Relaxed structures from a DFT study of Te on Ge's site at the intrinsic stacking fault on (111) in Ge (Fd-3m)

They can include metastable forms, forms that only their symmetry keeps from distorting, and reference structures, such as a clean host or a free molecule. Many lattices were held, and may come from another functional. Learned potentials proposed many of the starting structures, and made any amorphous part.

A periodic cell with the fault and a point defect at one site (191 Ge and 1 Te atoms), relaxed in r2SCAN:
192
Lattice="12.0491 -6.9566 0 0 13.9131 0 0 0 26.2725" pbc="T T T"
Ge 6.022 -3.477 0.001
Ge 10.03 -3.41 0.044
Ge 4.084 -0.024 0.044
Ge 9.988 3.433 0.044
Ge 2.022 3.547 0.044
Ge 6.03 3.481 0.002
Ge 7.968 6.932 0.044
Ge 0 6.952 0.002
Ge 2.063 10.39 0.044
Ge 12.048 6.955 2.206
Ge 6.024 -3.478 2.462
Ge 10.064 -3.488 2.5
Ge 3.997 -0.017 2.5
Ge 8.033 -0.001 2.458
Ge 1.985 3.468 2.5
Ge 6.026 3.478 2.462
Ge 10.037 3.502 2.5
Ge 8.052 6.94 2.5
Ge 0 6.954 2.462
Ge 4.016 6.956 2.458
Ge 2.012 10.459 2.5
Ge 8.033 -4.638 3.273
Ge 6.025 -1.16 3.281
Ge 10.042 -1.16 3.281
Ge 1.936 -1.118 3.274
Ge 0.001 2.234 3.275
Ge 4.017 2.318 3.273
Ge 8.033 2.318 3.281
Ge 2.009 5.797 3.281
Ge 6.025 5.796 3.281
Ge 10.114 5.838 3.275
Ge 0 9.275 3.273
Ge 4.017 9.275 3.28
Ge 8.036 -4.64 5.734
Ge 2.015 -1.164 5.727
Ge 6.026 -1.164 5.74
Ge 10.043 -1.155 5.74
Ge -0.001 2.327 5.727
Ge 4.012 2.316 5.734
Ge 8.027 2.319 5.74
Ge 2.005 5.801 5.74
Ge 6.022 5.792 5.74
Ge 10.032 5.793 5.728
Ge -0.001 9.28 5.734
Ge 4.02 9.275 5.74
Ge 10.048 -5.801 6.545
Ge 2.001 1.155 6.545
Ge 0 11.602 6.545
Ge 4.017 -2.319 6.557
Ge 8.036 -2.321 6.551
Ge 6.021 1.158 6.551
Ge 10.041 1.163 6.551
Ge 0 4.638 6.557
Ge 4.013 4.636 6.55
Ge 8.032 4.637 6.557
Ge 2.008 8.12 6.55
Ge 6.027 8.114 6.55
Ge 10.039 -5.796 8.999
Ge 4.02 -2.322 9.01
Ge 8.032 -2.32 9.006
Ge 12.047 -2.312 9.01
Ge 2.006 1.16 8.999
Ge 6.021 1.159 9.006
Ge 10.039 1.162 9.006
Ge 4.013 4.636 9.006
Ge 8.025 4.635 9.01
Ge 12.047 4.638 8.999
Ge 2.006 8.118 9.005
Ge 6.024 8.116 9.005
Ge 12.048 -6.956 9.82
Ge 6.027 -3.48 9.83
Ge 10.041 -3.479 9.823
Ge 4.014 0 9.823
Ge 8.032 0.001 9.824
Ge 2.006 3.478 9.823
Ge 6.019 3.477 9.831
Ge 10.04 3.481 9.823
Ge -0.001 6.962 9.83
Ge 4.015 6.957 9.823
Ge 8.033 6.957 9.823
Ge 2.007 10.437 9.823
Ge 6.027 -3.478 12.303
Ge 10.039 -3.478 12.297
Ge -0.001 0.002 12.296
Ge 4.015 0.004 12.296
Ge 8.032 0.002 12.298
Ge 2.009 3.479 12.296
Ge 6.022 3.479 12.303
Ge 10.043 3.48 12.296
Ge 0 6.961 12.303
Ge 4.016 6.958 12.297
Ge 8.033 6.96 12.296
Ge 2.006 10.436 12.296
Ge 10.04 -5.796 13.123
Ge 4.013 -2.316 13.114
Ge 8.033 -2.317 13.124
Ge 12.048 -2.32 13.115
Ge 2.006 1.16 13.123
Ge 6.023 1.159 13.125
Ge 10.038 1.162 13.124
Ge 4.013 4.64 13.124
Ge 8.033 4.64 13.115
Ge 2.009 8.119 13.124
Ge 6.023 8.115 13.124
Ge -0.001 11.597 13.123
Ge 10.042 -5.795 15.598
Ge 4.01 -2.313 15.584
Ge 8.033 -2.316 15.598
Ge 2.008 1.161 15.598
Ge 6.025 1.161 15.598
Ge 10.04 1.162 15.598
Ge 0 4.633 15.585
Ge 4.016 4.641 15.598
Ge 8.038 4.643 15.585
Ge 2.009 8.118 15.597
Ge 6.024 8.117 15.597
Ge 0 11.597 15.598
Ge 6.016 -3.47 16.402
Ge 10.043 -3.476 16.416
Ge 0.001 0.003 16.423
Ge 4.016 0.001 16.416
Ge 8.034 0.003 16.42
Ge 2.007 3.481 16.416
Ge 6.034 3.486 16.402
Ge 10.041 3.483 16.416
Ge 0.001 6.948 16.402
Ge 4.017 6.959 16.42
Ge 8.034 6.958 16.416
Ge 2.01 10.439 16.416
Ge 6.005 -3.466 18.851
Ge 10.039 -3.477 18.872
Ge 0 0.001 18.881
Ge 4.017 0.003 18.872
Ge 8.033 0.001 18.876
Ge 2.01 3.479 18.872
Ge 6.044 3.491 18.852
Ge 10.042 3.479 18.872
Ge 0 6.935 18.852
Ge 4.017 6.958 18.875
Ge 8.032 6.959 18.871
Ge 2.007 10.435 18.871
Ge 8.009 -4.622 19.649
Ge 4.04 2.334 19.649
Ge 0 9.249 19.649
Ge 2.01 -1.159 19.698
Ge 6.024 -1.155 19.693
Ge 10.04 -1.161 19.693
Ge 0.001 2.322 19.698
Ge 8.037 2.321 19.693
Ge 2.011 5.796 19.693
Ge 6.027 5.802 19.693
Ge 10.04 5.798 19.698
Ge 4.013 9.277 19.692
Ge 7.984 -4.609 22.092
Ge 4.065 2.347 22.092
Ge 0.001 9.219 22.092
Ge 2.012 -1.161 22.162
Ge 6.024 -1.151 22.154
Ge 10.035 -1.165 22.154
Ge 0 2.323 22.162
Ge 8.041 2.317 22.154
Ge 2.015 5.792 22.154
Ge 6.027 5.805 22.154
Ge 10.039 5.796 22.161
Ge 4.009 9.273 22.154
Ge 9.98 -5.761 22.903
Ge 2.07 1.195 22.905
Ge 0.001 11.523 22.903
Ge 4.021 -2.32 22.97
Ge 8.025 -2.316 22.972
Ge 6.032 1.167 22.971
Ge 10.044 1.151 22.972
Ge 0.001 4.642 22.971
Ge 4.026 4.641 22.971
Ge 8.031 4.637 22.97
Ge 2.007 8.108 22.972
Ge 6.019 8.123 22.972
Te 0.001 -0.001 25.328
Ge 9.772 -5.642 25.356
Ge 4.021 -2.321 25.43
Ge 8.015 -2.307 25.436
Ge 10.039 1.137 25.437
Ge 6.045 1.17 25.436
Ge 2.278 1.314 25.358
Ge 0.001 4.641 25.43
Ge 4.036 4.649 25.436
Ge 8.031 4.636 25.429
Ge 2.01 8.093 25.436
Ge 6.005 8.125 25.437
Ge 0.001 11.282 25.356
Ge 8.032 -0.001 26.267
Ge 4.016 6.956 26.267

A periodic cell with the fault and a point defect at one site (191 Ge and 1 Te atoms), relaxed in r2SCAN:
192
Lattice="12.0491 -6.9566 0 0 13.9131 0 0 0 26.2725" pbc="T T T"
Te 11.304 6.527 0.286
Ge 6.027 -3.468 2.433
Ge 10.035 -3.475 2.445
Ge 4.052 0.019 2.4
Ge 8.04 0.001 2.437
Ge 2.043 3.5 2.4
Ge 6.032 3.483 2.432
Ge 10.05 3.479 2.437
Ge 0.01 6.954 2.433
Ge 4.02 6.963 2.437
Ge 8.038 6.965 2.437
Ge 2.008 10.429 2.445
Ge 0.027 0.016 2.763
Ge 8.027 -4.635 3.264
Ge 2.097 -1.173 3.289
Ge 6.033 -1.152 3.258
Ge 10.05 -1.153 3.259
Ge 4.025 2.324 3.258
Ge 8.039 2.322 3.259
Ge 0.032 2.402 3.289
Ge 2.019 5.801 3.258
Ge 6.03 5.801 3.259
Ge 10.003 5.776 3.347
Ge 0 9.27 3.264
Ge 4.025 9.28 3.259
Ge 8.035 -4.635 5.724
Ge 2.023 -1.164 5.748
Ge 6.026 -1.159 5.719
Ge 10.042 -1.156 5.72
Ge 0.003 2.334 5.748
Ge 4.023 2.323 5.717
Ge 8.032 2.319 5.722
Ge 2.009 5.798 5.719
Ge 6.024 5.797 5.722
Ge 0.004 9.277 5.724
Ge 4.02 9.275 5.72
Ge 10.01 5.78 5.791
Ge 8.035 -2.315 6.539
Ge 2.018 1.165 6.543
Ge 6.026 1.159 6.54
Ge 10.043 1.162 6.54
Ge 4.016 4.64 6.54
Ge 2.012 8.116 6.539
Ge 6.028 8.116 6.54
Ge 0.001 11.593 6.55
Ge 10.04 -5.795 6.55
Ge 4.03 -2.326 6.556
Ge 8.007 4.623 6.578
Ge 0.001 4.653 6.556
Ge 10.044 -5.79 9.004
Ge 4.026 -2.319 9.008
Ge 8.037 -2.315 8.996
Ge 2.013 1.162 8.999
Ge 6.028 1.161 8.997
Ge 10.044 1.162 8.997
Ge 0.004 4.647 9.008
Ge 4.019 4.64 8.997
Ge 8.023 4.632 9.024
Ge 2.013 8.119 8.996
Ge 6.028 8.118 8.997
Ge 0.008 11.594 9.004
Ge 6.034 -3.478 9.824
Ge 10.045 -3.471 9.824
Ge 0.005 0.003 9.819
Ge 4.022 0.003 9.82
Ge 8.037 0.004 9.819
Ge 2.013 3.482 9.82
Ge 6.018 3.475 9.833
Ge 10.045 3.48 9.82
Ge 0.005 6.965 9.824
Ge 4.021 6.959 9.819
Ge 8.036 6.96 9.821
Ge 2.016 10.436 9.824
Ge 6.033 -3.474 12.298
Ge 10.047 -3.473 12.297
Ge 0.006 0.005 12.294
Ge 4.023 0.005 12.295
Ge 8.04 0.005 12.294
Ge 2.015 3.482 12.295
Ge 6.026 3.48 12.304
Ge 10.049 3.482 12.294
Ge 0.007 6.963 12.298
Ge 4.023 6.961 12.294
Ge 8.039 6.963 12.294
Ge 2.015 10.438 12.297
Ge 10.046 -5.793 13.119
Ge 4.022 -2.315 13.117
Ge 8.039 -2.313 13.122
Ge 2.013 1.163 13.12
Ge 6.03 1.16 13.122
Ge 10.046 1.164 13.121
Ge 0.006 4.642 13.118
Ge 4.019 4.643 13.122
Ge 8.039 4.642 13.114
Ge 2.015 8.12 13.121
Ge 6.03 8.119 13.121
Ge 0.006 11.598 13.119
Ge 10.048 -5.792 15.594
Ge 4.022 -2.312 15.59
Ge 8.04 -2.312 15.595
Ge 2.016 1.165 15.595
Ge 6.033 1.165 15.594
Ge 10.048 1.165 15.595
Ge 0.008 4.641 15.591
Ge 4.024 4.644 15.594
Ge 8.043 4.645 15.587
Ge 2.017 8.121 15.595
Ge 6.031 8.121 15.595
Ge 0.007 11.6 15.594
Ge 6.03 -3.47 16.41
Ge 10.049 -3.473 16.414
Ge 0.008 0.006 16.416
Ge 4.026 0.007 16.413
Ge 8.041 0.006 16.417
Ge 2.018 3.485 16.413
Ge 6.038 3.487 16.408
Ge 10.049 3.485 16.414
Ge 0.009 6.959 16.41
Ge 4.025 6.962 16.417
Ge 8.041 6.962 16.414
Ge 2.016 10.441 16.414
Ge 6.023 -3.467 18.863
Ge 10.049 -3.476 18.87
Ge 0.011 0.008 18.872
Ge 4.026 0.011 18.867
Ge 8.039 0.005 18.873
Ge 2.022 3.483 18.867
Ge 6.035 3.485 18.861
Ge 10.046 3.483 18.87
Ge 0.008 6.952 18.863
Ge 4.023 6.962 18.873
Ge 8.037 6.96 18.87
Ge 2.013 10.443 18.869
Ge 8.03 -4.629 19.671
Ge 6.031 -1.152 19.69
Ge 10.048 -1.158 19.684
Ge 2.022 -1.149 19.686
Ge 0.014 2.327 19.687
Ge 4.033 2.329 19.684
Ge 8.039 2.325 19.688
Ge 2.017 5.8 19.689
Ge 6.031 5.801 19.688
Ge 10.05 5.804 19.686
Ge 0.006 9.271 19.671
Ge 4.019 9.282 19.684
Ge 8.018 -4.624 22.127
Ge 10.05 -1.161 22.142
Ge 2.041 -1.112 22.141
Ge 6.027 -1.15 22.149
Ge 0.057 2.325 22.142
Ge 4.018 2.32 22.138
Ge 8.035 2.317 22.148
Ge 2.017 5.796 22.149
Ge 6.023 5.802 22.147
Ge 10.034 5.794 22.146
Ge 0.004 9.258 22.127
Ge 4.018 9.285 22.142
Ge 10.06 -5.769 22.884
Ge 0.033 11.598 22.884
Ge 4.022 -2.313 22.968
Ge 8.037 -2.31 22.963
Ge 2.042 1.18 23.04
Ge 6.025 1.169 22.971
Ge 10.041 1.154 22.964
Ge 0.007 4.641 22.968
Ge 4.024 4.634 22.971
Ge 8.028 4.636 22.967
Ge 2.017 8.116 22.963
Ge 6.019 8.12 22.964
Ge 9.796 -5.629 25.312
Ge 0.022 11.3 25.312
Ge 4.047 -2.268 25.428
Ge 8.013 -2.317 25.425
Ge 10.01 1.086 25.422
Ge 6.014 1.16 25.431
Ge 0.059 4.64 25.429
Ge 4.011 4.629 25.431
Ge 8.036 4.64 25.425
Ge 1.999 8.099 25.424
Ge 5.944 8.126 25.422
Ge 1.809 1.044 25.503
Ge 8 -0.017 26.25
Ge 12.045 -0.005 26.247
Ge 3.967 0.063 26.212
Ge 2.037 3.404 26.212
Ge 10.001 3.386 26.241
Ge 6.026 3.48 26.243
Ge 3.984 6.937 26.249
Ge 7.933 6.969 26.241
Ge 6.017 10.435 26.247
Ge 10.061 -3.391 26.256
Ge 2.092 10.41 26.256

A periodic cell with the fault and a point defect at one site (191 Ge and 1 Te atoms), relaxed in r2SCAN:
192
Lattice="12.0491 -6.9566 0 0 13.9131 0 0 0 26.2725" pbc="T T T"
Ge 8.032 0.001 -0.001
Ge 4.016 6.957 -0.002
Te 0 0 0.172
Ge 10.03 -3.458 2.446
Ge 4.039 0 2.445
Ge 2.019 3.498 2.445
Ge 10.029 3.461 2.445
Ge 8.011 6.956 2.446
Ge 2.02 10.416 2.446
Ge 6.026 -3.478 2.453
Ge 8.033 0.002 2.461
Ge 6.022 3.478 2.453
Ge 0 6.958 2.453
Ge 4.017 6.957 2.461
Ge 8.033 -4.637 3.268
Ge 2.07 -1.195 3.263
Ge 6.035 -1.162 3.271
Ge 10.039 -1.148 3.272
Ge 4.015 2.319 3.269
Ge 8.024 2.313 3.273
Ge 0 2.391 3.264
Ge 2.011 5.809 3.271
Ge 6.014 5.793 3.273
Ge 9.98 5.763 3.261
Ge -0.001 9.276 3.268
Ge 4.025 9.269 3.272
Ge 0.001 0.001 3.642
Ge 8.041 -4.642 5.732
Ge 2.057 -1.188 5.73
Ge 6.03 -1.17 5.735
Ge 10.048 -1.15 5.735
Ge 4.007 2.314 5.732
Ge 8.021 2.321 5.736
Ge 0 2.376 5.73
Ge 2.002 5.808 5.735
Ge 6.021 5.786 5.736
Ge 9.995 5.771 5.729
Ge 0 9.285 5.732
Ge 4.028 9.277 5.735
Ge 10.058 -5.806 6.519
Ge 8.043 -2.318 6.537
Ge 1.991 1.15 6.519
Ge 6.02 1.153 6.537
Ge 10.036 1.168 6.537
Ge 4.008 4.638 6.537
Ge 2.014 8.125 6.537
Ge 6.029 8.108 6.537
Ge 0.001 11.614 6.519
Ge 4.047 -2.335 6.586
Ge 8.006 4.622 6.586
Ge 0.001 4.672 6.586
Ge 10.039 -5.797 8.981
Ge 4.038 -2.332 9.027
Ge 8.037 -2.321 8.997
Ge 2.008 1.159 8.981
Ge 6.02 1.156 8.997
Ge 10.039 1.163 8.997
Ge 4.011 4.636 8.997
Ge 8.01 4.625 9.027
Ge 0 4.663 9.027
Ge 2.009 8.12 8.997
Ge 6.027 8.112 8.997
Ge -0.001 11.593 8.981
Ge 6.041 -3.488 9.835
Ge 10.045 -3.479 9.816
Ge 0 0 9.806
Ge 4.014 -0.003 9.816
Ge 8.033 0 9.816
Ge 2.004 3.477 9.816
Ge 6.008 3.469 9.835
Ge 10.04 3.482 9.816
Ge 0 6.975 9.836
Ge 4.016 6.956 9.816
Ge 8.035 6.954 9.816
Ge 2.01 10.439 9.816
Ge 6.034 -3.483 12.304
Ge 10.042 -3.478 12.29
Ge 0.001 0.001 12.283
Ge 4.016 0.001 12.29
Ge 8.033 0.001 12.292
Ge 2.009 3.478 12.29
Ge 6.016 3.474 12.304
Ge 10.042 3.48 12.291
Ge 0.001 6.968 12.304
Ge 4.017 6.958 12.292
Ge 8.034 6.958 12.29
Ge 2.008 10.436 12.291
Ge 10.042 -5.798 13.114
Ge 4.018 -2.32 13.112
Ge 8.037 -2.317 13.122
Ge 2.006 1.159 13.114
Ge 6.023 1.155 13.121
Ge 10.037 1.163 13.121
Ge 0 4.64 13.111
Ge 4.011 4.64 13.121
Ge 8.03 4.637 13.111
Ge 2.011 8.12 13.121
Ge 6.025 8.111 13.121
Ge 0 11.596 13.114
Ge 10.041 -5.797 15.588
Ge 4.016 -2.318 15.586
Ge 8.034 -2.317 15.594
Ge 2.008 1.16 15.588
Ge 6.025 1.158 15.594
Ge 10.039 1.161 15.594
Ge 0 4.638 15.586
Ge 4.014 4.64 15.594
Ge 8.033 4.639 15.586
Ge 2.01 8.118 15.594
Ge 6.024 8.115 15.594
Ge 0 11.596 15.588
Ge 6.025 -3.477 16.408
Ge 10.043 -3.478 16.41
Ge 0.001 0.001 16.41
Ge 4.016 0.001 16.409
Ge 8.033 0.001 16.416
Ge 2.008 3.479 16.409
Ge 6.026 3.48 16.407
Ge 10.041 3.481 16.41
Ge 0.001 6.957 16.408
Ge 4.017 6.958 16.416
Ge 8.035 6.957 16.41
Ge 2.009 10.437 16.41
Ge 6.02 -3.476 18.863
Ge 10.038 -3.476 18.864
Ge -0.001 0 18.866
Ge 4.018 0.002 18.864
Ge 8.032 0.001 18.87
Ge 2.009 3.48 18.864
Ge 6.027 3.481 18.862
Ge 10.04 3.477 18.864
Ge -0.001 6.953 18.862
Ge 4.015 6.957 18.87
Ge 8.03 6.958 18.864
Ge 2.007 10.433 18.864
Ge 8.028 -4.634 19.677
Ge 2.01 -1.16 19.676
Ge 6.024 -1.158 19.684
Ge 10.041 -1.159 19.684
Ge 0 2.322 19.676
Ge 4.021 2.323 19.676
Ge 8.033 2.321 19.684
Ge 2.007 5.797 19.684
Ge 6.025 5.799 19.685
Ge 10.039 5.797 19.677
Ge 0 9.271 19.677
Ge 4.015 9.277 19.684
Ge 8.017 -4.628 22.136
Ge 2.022 -1.167 22.133
Ge 6.025 -1.157 22.142
Ge 10.038 -1.159 22.142
Ge 0 2.335 22.133
Ge 4.031 2.328 22.134
Ge 8.033 2.318 22.142
Ge 2.009 5.798 22.142
Ge 6.023 5.799 22.142
Ge 10.026 5.789 22.134
Ge 0 9.259 22.136
Ge 4.015 9.274 22.142
Ge 10.038 -5.795 22.915
Ge 2.012 1.162 22.914
Ge 0 11.592 22.915
Ge 4.025 -2.323 22.967
Ge 8.031 -2.313 22.968
Ge 6.029 1.16 22.967
Ge 10.038 1.157 22.968
Ge 0 4.648 22.967
Ge 4.017 4.643 22.967
Ge 8.024 4.634 22.967
Ge 2.011 8.113 22.968
Ge 6.02 8.116 22.968
Ge 9.913 -5.723 25.355
Ge 4.023 -2.322 25.424
Ge 8.018 -2.31 25.425
Ge 10.04 1.144 25.425
Ge 2.135 1.233 25.354
Ge 6.038 1.168 25.425
Ge 0 4.646 25.424
Ge 4.03 4.646 25.425
Ge 8.026 4.635 25.424
Ge 2.007 8.1 25.425
Ge 6.01 8.124 25.425
Ge 0 11.448 25.355
Ge 6.025 -3.478 26.265
Ge 10.033 -3.441 26.262
Ge 4.052 -0.01 26.261
Ge 2.016 3.515 26.261
Ge 6.024 3.479 26.266
Ge 10.014 3.454 26.262
Ge 7.997 6.947 26.262
Ge -0.001 6.958 26.265
Ge 2.036 10.411 26.262

A periodic cell with the fault and a point defect at one site (191 Ge and 1 Te atoms), relaxed in r2SCAN:
192
Lattice="12.0491 -6.9566 0 0 13.9131 0 0 0 26.2725" pbc="T T T"
Ge 4.054 -0.046 0.013
Ge 1.987 3.535 0.013
Ge 9.988 3.458 -0.002
Ge 6.018 -3.472 2.441
Ge 10.027 -3.478 2.449
Ge 8.041 -0.007 2.442
Ge 6.021 3.477 2.43
Ge 0.001 6.949 2.441
Ge 4.013 6.969 2.442
Ge 2.001 10.424 2.449
Ge 4.024 -0.008 2.458
Ge 2.004 3.49 2.457
Ge 10.031 3.458 2.455
Ge 8.01 6.96 2.454
Ge 12.02 6.94 2.613
Ge 12.043 -4.609 3.286
Ge 6.032 -1.16 3.276
Ge 10.042 -1.159 3.272
Ge 4.015 2.319 3.261
Ge 8.018 2.309 3.267
Ge 12.046 2.308 3.269
Ge 2.011 5.805 3.276
Ge 6.007 5.791 3.267
Ge 9.987 5.767 3.29
Ge 4.017 9.278 3.272
Ge 8.021 9.279 3.269
Ge 2.03 12.735 3.287
Ge 12.045 -4.637 5.743
Ge 6.034 -1.159 5.73
Ge 10.043 -1.164 5.729
Ge 4.017 2.32 5.718
Ge 8.029 2.317 5.726
Ge 12.046 2.316 5.728
Ge 2.012 5.806 5.731
Ge 6.02 5.797 5.725
Ge 10.031 5.792 5.747
Ge 4.013 9.281 5.729
Ge 8.028 9.275 5.727
Ge 2.006 12.752 5.743
Ge 4.024 -2.316 6.549
Ge 8.036 -2.321 6.549
Ge 2.012 1.162 6.544
Ge 6.022 1.16 6.544
Ge 10.038 1.157 6.542
Ge 0.005 4.644 6.549
Ge 4.015 4.637 6.544
Ge 12.046 4.633 6.549
Ge 6.02 8.116 6.542
Ge 10.034 8.117 6.548
Ge 8.021 4.632 6.553
Ge 2.007 8.121 6.55
Ge 4.015 -2.317 9.004
Ge 8.033 -2.321 9.003
Ge 2.006 1.159 9
Ge 6.022 1.16 8.999
Ge 10.038 1.158 8.998
Ge 0 4.637 9.004
Ge 4.015 4.637 9
Ge 8.028 4.636 9.007
Ge 12.045 4.636 9.004
Ge 2.005 8.119 9.004
Ge 6.021 8.116 8.998
Ge 10.037 8.115 9.003
Ge 12.047 -6.956 9.821
Ge 6.024 -3.479 9.821
Ge 10.041 -3.479 9.823
Ge 4.016 0.002 9.822
Ge 8.031 0 9.82
Ge 12.047 0.002 9.821
Ge 2.009 3.478 9.822
Ge 6.021 3.477 9.825
Ge 10.039 3.475 9.821
Ge 4.015 6.957 9.82
Ge 8.028 6.958 9.821
Ge 2.007 10.437 9.824
Ge 6.025 -3.479 12.293
Ge 10.04 -3.479 12.296
Ge 0 0 12.295
Ge 4.016 0.001 12.296
Ge 8.033 0.001 12.293
Ge 12.048 0.002 12.294
Ge 2.008 3.479 12.296
Ge 6.024 3.479 12.298
Ge 10.042 3.477 12.293
Ge 4.017 6.958 12.294
Ge 8.032 6.96 12.293
Ge 2.007 10.436 12.297
Ge 8.03 -2.318 13.117
Ge 12.047 -2.318 13.116
Ge 2.007 1.159 13.121
Ge 6.025 1.159 13.12
Ge 10.039 1.159 13.121
Ge 4.015 4.64 13.12
Ge 8.036 4.64 13.111
Ge 12.047 4.638 13.121
Ge 2.007 8.115 13.117
Ge 6.023 8.116 13.121
Ge 10.039 8.115 13.121
Ge 4.016 11.593 13.116
Ge 10.041 -5.796 15.596
Ge 8.03 -2.315 15.59
Ge 12.046 -2.316 15.589
Ge 2.008 1.16 15.595
Ge 6.026 1.161 15.593
Ge 10.041 1.161 15.597
Ge 4.017 4.639 15.593
Ge 8.042 4.644 15.582
Ge 2.009 8.113 15.591
Ge 6.025 8.117 15.596
Ge 0.001 11.594 15.596
Ge 4.017 11.592 15.589
Ge 6.025 -3.477 16.415
Ge 10.038 -3.474 16.408
Ge 0.001 0.001 16.417
Ge 4.018 -0.004 16.41
Ge 8.033 0.002 16.417
Ge 2.005 3.482 16.41
Ge 6.038 3.487 16.394
Ge 10.043 3.48 16.416
Ge 0.001 6.957 16.415
Ge 4.018 6.957 16.417
Ge 8.035 6.958 16.416
Ge 2.01 10.431 16.408
Ge 6.043 3.489 18.84
Ge 6.024 -3.475 18.872
Ge 10.041 -3.47 18.861
Ge 0.002 0.002 18.874
Ge 4.02 0.007 18.861
Ge 8.032 0.002 18.873
Ge 2.015 3.479 18.861
Ge 10.043 3.477 18.874
Ge 0.002 6.955 18.872
Ge 4.017 6.955 18.874
Ge 8.032 6.959 18.874
Ge 2.015 10.432 18.861
Ge 4.045 2.336 19.642
Ge 8.036 -4.632 19.683
Ge 12.046 -4.63 19.677
Ge 6.022 -1.157 19.69
Ge 10.041 -1.156 19.69
Ge 8.033 2.322 19.689
Ge 2.009 5.795 19.69
Ge 6.027 5.797 19.689
Ge 10.042 5.798 19.687
Ge 0.006 9.276 19.684
Ge 4.019 9.274 19.69
Ge 2.014 12.748 19.677
Ge 12.037 -4.633 22.133
Ge 4.005 2.313 22.093
Ge 12.046 2.302 22.146
Ge 10.022 5.787 22.149
Ge 8.016 9.282 22.146
Ge 2.006 12.741 22.133
Ge 10.042 -1.162 22.151
Ge 6.024 -1.149 22.151
Ge 8.018 2.306 22.152
Ge 2.016 5.792 22.151
Ge 6.006 5.791 22.152
Ge 4.014 9.278 22.151
Ge 1.989 1.149 22.902
Ge 12.043 4.629 22.937
Ge 10.03 8.115 22.937
Ge 4.018 -2.318 22.968
Ge 8.03 -2.314 22.97
Ge 6.001 1.165 22.983
Ge 10.035 1.157 22.969
Ge 0.001 4.639 22.968
Ge 4.009 4.615 22.983
Ge 8.016 4.628 22.965
Ge 2.01 8.112 22.97
Ge 6.019 8.112 22.969
Ge 2.99 1.727 25.029
Ge 8.035 -2.299 25.429
Ge 12.038 -2.306 25.43
Ge 10.076 1.154 25.429
Ge 12.022 4.489 25.393
Ge 8 4.62 25.425
Ge 2.026 8.109 25.43
Ge 6.036 8.15 25.429
Ge 9.898 8.167 25.393
Ge 4.022 11.579 25.43
Ge 6.056 1.124 25.451
Ge 4.002 4.683 25.451
Te 0.156 0.091 26.201
Ge 5.991 3.459 26.242
Ge 6.039 -3.463 26.254
Ge 10.031 -3.451 26.261
Ge 8.086 0.009 26.256
Ge 7.987 6.922 26.27
Ge 0.02 6.962 26.254
Ge 4.05 6.999 26.255
Ge 2.027 10.414 26.262
